Relaxed structures: Hf2CN4

In Hf2CN4, every Hf atom was replaced by Ti or Zr. Each began in the structure of Hf2CN4, and the atoms and the lattice relaxed within its symmetry.

Hf2CN4 (P-3m1), relaxed in vdW-DF (SIESTA):
{"group": "P-3m1", "cell": {"a": 3.563, "c": 8.157}, "sites": [["C", "1a", 0, 0, 0], ["Hf", "2d", "1/3", "2/3", 0.3359], ["N", "2c", 0, 0, 0.1543], ["N", "2d", "1/3", "2/3", 0.6058]]}

Ti2CN4 (P-3m1), relaxed in vdW-DF (SIESTA):
{"group": "P-3m1", "cell": {"a": 3.35, "c": 7.948}, "sites": [["C", "1a", 0, 0, 0], ["N", "2c", 0, 0, 0.1581], ["N", "2d", "1/3", "2/3", 0.6036], ["Ti", "2d", "1/3", "2/3", 0.3384]]}

Zr2CN4 (P-3m1), relaxed in vdW-DF (SIESTA):
{"group": "P-3m1", "cell": {"a": 3.598, "c": 8.183}, "sites": [["C", "1a", 0, 0, 0], ["N", "2c", 0, 0, 0.1539], ["N", "2d", "1/3", "2/3", 0.6059], ["Zr", "2d", "1/3", "2/3", 0.3348]]}

Ti2CN4 (P-3m1), held on the lattice of Hf2CN4, relaxed in vdW-DF (SIESTA):
{"group": "P-3m1", "cell": {"a": 3.563, "c": 8.155}, "sites": [["C", "1a", 0, 0, 0], ["N", "2c", 0, 0, 0.1561], ["N", "2d", "1/3", "2/3", 0.6011], ["Ti", "2d", "1/3", "2/3", 0.3476]]}
